Relaxed structures from a DFT study of gaseous ZrCl2I; name: dichloroiodozirconium

They can include metastable forms and fragments. An ion may have rearranged or come apart. Learned potentials proposed many of the starting structures.

The neutral form of ZrCl2I (2 Cl, 1 I and 1 Zr atoms, doublet), relaxed in ωB97X-D3(BJ):
4
pbc="F F F"
Zr 0.043 0.031 -0.068
Cl 1.131 -1.449 -1.495
Cl 0.102 2.319 -0.482
I -1.276 -0.901 2.045

The cation of ZrCl2I (2 Cl, 1 I and 1 Zr atoms, charge +1, singlet), relaxed in ωB97X-D3(BJ):
4
pbc="F F F"
Zr 0.507 0.083 0.253
Cl 0.949 -1.322 -1.451
Cl -0.075 2.119 -0.513
I -1.38 -0.881 1.711

The anion of ZrCl2I (2 Cl, 1 I and 1 Zr atoms, charge -1, triplet), relaxed in ωB97X-D3(BJ):
4
pbc="F F F"
Zr 0.198 0.033 0.036
Cl 1.674 -1.242 -1.412
Cl 0.647 1.476 1.938
I -2.518 -0.267 -0.562
